Relaxed structures: Fm-3m TiN(100) on Pm-3m RbAu(110)

8 cells of TiN(100) on 3 of RbAu(110), with [011] along [1-10]; the film is strained by +1.4% and −4.4% in the plane and +0.7% along its normal. The learned potential PET-MAD placed the film on the substrate, for up to three pairs of terminations. DFT then relaxed up to 6 Å on each side of the interface, with the rest of the substrate held and the rest of the film rigid, and the same atoms of each slab alone.

The interface (24 Au, 48 N, 24 Rb and 48 Ti atoms), relaxed in r2SCAN+rVV10:
144
Lattice="0 5.7226 0 -12.1395 0 0 0 0 48" pbc="T T F"
Rb -8.096 2.87 7.194
Rb -4.05 2.87 7.194
Rb -0.003 2.87 7.194
Au -10.124 0.012 7.375
Au -6.077 0.012 7.375
Au -2.031 0.012 7.375
Au -10.118 2.867 10.046
Au -6.072 2.867 10.046
Au -2.025 2.867 10.046
Rb -8.096 0.004 10.126
Rb -4.05 0.004 10.126
Rb -0.003 0.004 10.126
Au -10.116 0 12.931
Au -6.07 0 12.931
Au -2.023 0 12.931
Rb -8.093 2.861 12.931
Rb -4.047 2.861 12.931
Rb 0 2.861 12.931
Rb -8.093 0 15.792
Rb -4.047 0 15.792
Rb 0 0 15.792
Au -10.116 2.861 15.792
Au -6.07 2.861 15.792
Au -2.023 2.861 15.792
Au -10.116 0 18.653
Au -6.07 0 18.653
Au -2.023 0 18.653
Rb -8.093 2.861 18.653
Rb -4.047 2.861 18.653
Rb 0 2.861 18.653
Rb -8.093 0 21.515
Rb -4.047 0 21.515
Rb 0 0 21.515
Au -10.116 2.861 21.515
Au -6.07 2.861 21.515
Au -2.023 2.861 21.515
Au -6.069 0.027 24.302
Rb -8.099 2.883 24.34
Rb -4.038 2.883 24.342
Au -10.132 0.025 24.358
Au -2.005 0.024 24.358
Rb -0.001 2.881 24.387
Rb -12.135 0.01 27.118
Rb -8.02 0.008 27.067
Rb -4.12 0.008 27.066
Au -9.93 2.873 27.345
Au -6.073 2.869 27.283
Au -2.208 2.873 27.352
N -10.666 1.471 30.104
N -7.625 1.474 30.062
N -4.563 1.474 30.063
N -1.524 1.471 30.106
Ti -9.142 2.919 30.149
Ti -6.094 2.919 30.117
N -10.666 4.368 30.097
N -7.625 4.366 30.056
N -4.563 4.366 30.058
N -1.524 4.369 30.1
Ti -3.047 2.919 30.152
Ti -0.025 2.919 30.23
Ti -9.148 0.059 30.289
Ti -6.094 0.059 30.266
Ti -3.041 0.059 30.292
Ti -0.025 0.059 30.332
N -6.095 0.058 32.231
N -9.127 2.92 32.201
N -6.095 2.92 32.188
N -3.063 2.92 32.202
N -0.025 2.92 32.228
Ti -7.61 4.335 32.25
N -9.126 0.059 32.251
N -3.063 0.059 32.253
N -0.025 0.058 32.28
Ti -10.64 1.502 32.282
Ti -7.61 1.504 32.251
Ti -4.579 1.504 32.252
Ti -1.549 1.502 32.283
Ti -10.639 4.338 32.281
Ti -4.579 4.335 32.251
Ti -1.55 4.338 32.282
Ti -9.126 0.059 34.335
Ti -6.095 0.059 34.325
Ti -3.062 0.059 34.336
Ti -0.024 0.059 34.35
Ti -9.124 2.92 34.326
Ti -6.095 2.92 34.32
Ti -3.065 2.92 34.326
Ti -0.024 2.92 34.334
N -10.644 1.491 34.398
N -7.61 1.49 34.385
N -4.579 1.49 34.385
N -1.544 1.491 34.399
N -10.644 4.349 34.398
N -7.61 4.35 34.384
N -4.579 4.35 34.385
N -1.544 4.349 34.398
N -9.128 0.059 36.477
N -6.093 0.059 36.477
N -3.058 0.059 36.477
N -0.023 0.059 36.477
Ti -10.647 1.49 36.505
Ti -7.612 1.49 36.505
Ti -4.577 1.49 36.505
Ti -1.542 1.49 36.505
N -9.128 2.92 36.477
N -6.093 2.92 36.477
N -3.058 2.92 36.477
N -0.023 2.92 36.477
Ti -10.647 4.352 36.505
Ti -7.612 4.352 36.505
Ti -4.577 4.352 36.505
Ti -1.542 4.352 36.505
Ti -9.13 0.058 38.596
Ti -6.095 0.058 38.596
Ti -3.06 0.058 38.596
Ti -0.025 0.058 38.596
N -10.645 1.489 38.616
N -7.61 1.489 38.616
N -4.575 1.489 38.616
N -1.54 1.489 38.616
Ti -9.13 2.92 38.596
Ti -6.095 2.92 38.596
Ti -3.06 2.92 38.596
Ti -0.025 2.92 38.596
N -10.645 4.35 38.616
N -7.61 4.35 38.616
N -4.575 4.35 38.616
N -1.54 4.35 38.616
Ti -10.645 1.489 40.61
Ti -7.61 1.489 40.61
Ti -4.575 1.489 40.61
Ti -1.54 1.489 40.61
Ti -10.645 4.35 40.61
Ti -7.61 4.35 40.61
Ti -4.575 4.35 40.61
Ti -1.54 4.35 40.61
N -9.126 0.06 40.806
N -6.091 0.06 40.806
N -3.056 0.06 40.806
N -0.021 0.06 40.806
N -9.126 2.921 40.806
N -6.091 2.921 40.806
N -3.056 2.921 40.806
N -0.021 2.921 40.806

The strained slab of Fm-3m TiN(100) alone (48 N and 48 Ti atoms), relaxed in r2SCAN+rVV10:
96
Lattice="0 5.7226 0 -12.1395 0 0 0 0 24" pbc="T T F"
N -10.646 1.493 6.638
N -7.612 1.493 6.638
N -4.577 1.493 6.638
N -1.542 1.493 6.638
N -10.646 4.354 6.638
N -7.612 4.354 6.638
N -4.577 4.354 6.638
N -1.542 4.354 6.638
Ti -9.129 0.062 6.822
Ti -6.094 0.062 6.822
Ti -3.059 0.062 6.822
Ti -0.025 0.062 6.822
Ti -9.129 2.924 6.822
Ti -6.094 2.924 6.822
Ti -3.06 2.924 6.822
Ti -0.024 2.923 6.822
N -9.129 0.062 8.803
N -6.094 0.062 8.803
N -3.059 0.062 8.803
N -0.024 0.062 8.803
Ti -10.646 1.493 8.845
Ti -7.611 1.493 8.845
Ti -4.577 1.493 8.845
Ti -1.542 1.493 8.845
N -9.129 2.924 8.803
N -6.094 2.924 8.803
N -3.059 2.924 8.803
N -0.024 2.924 8.803
Ti -10.646 4.354 8.845
Ti -7.611 4.354 8.845
Ti -4.577 4.354 8.845
Ti -1.542 4.354 8.845
Ti -9.129 0.062 10.898
Ti -6.094 0.062 10.898
Ti -3.059 0.062 10.898
Ti -0.024 0.062 10.898
Ti -9.129 2.924 10.898
Ti -6.094 2.924 10.898
Ti -3.059 2.924 10.898
Ti -0.024 2.924 10.898
N -10.646 1.493 10.968
N -7.611 1.493 10.968
N -4.576 1.493 10.968
N -1.541 1.493 10.968
N -10.646 4.354 10.968
N -7.611 4.354 10.968
N -4.576 4.354 10.968
N -1.542 4.354 10.968
N -9.128 0.062 13.05
N -6.093 0.062 13.05
N -3.058 0.062 13.05
N -0.023 0.062 13.05
Ti -10.647 1.494 13.079
Ti -7.612 1.494 13.079
Ti -4.577 1.494 13.079
Ti -1.542 1.494 13.079
N -9.128 2.923 13.05
N -6.093 2.923 13.05
N -3.058 2.923 13.05
N -0.023 2.923 13.05
Ti -10.647 4.355 13.079
Ti -7.612 4.355 13.079
Ti -4.577 4.355 13.079
Ti -1.542 4.355 13.079
Ti -9.13 0.062 15.169
Ti -6.095 0.062 15.169
Ti -3.06 0.062 15.169
Ti -0.025 0.062 15.169
N -10.645 1.492 15.189
N -7.61 1.492 15.189
N -4.575 1.492 15.189
N -1.54 1.492 15.189
Ti -9.13 2.923 15.169
Ti -6.095 2.923 15.169
Ti -3.06 2.923 15.169
Ti -0.025 2.923 15.169
N -10.645 4.354 15.189
N -7.61 4.354 15.189
N -4.575 4.354 15.189
N -1.54 4.354 15.189
Ti -10.645 1.492 17.183
Ti -7.61 1.492 17.183
Ti -4.575 1.492 17.183
Ti -1.54 1.492 17.183
Ti -10.645 4.354 17.183
Ti -7.61 4.354 17.183
Ti -4.575 4.354 17.183
Ti -1.54 4.354 17.183
N -9.126 0.063 17.38
N -6.091 0.063 17.38
N -3.056 0.063 17.38
N -0.021 0.063 17.38
N -9.126 2.925 17.38
N -6.091 2.925 17.38
N -3.056 2.925 17.38
N -0.021 2.925 17.38
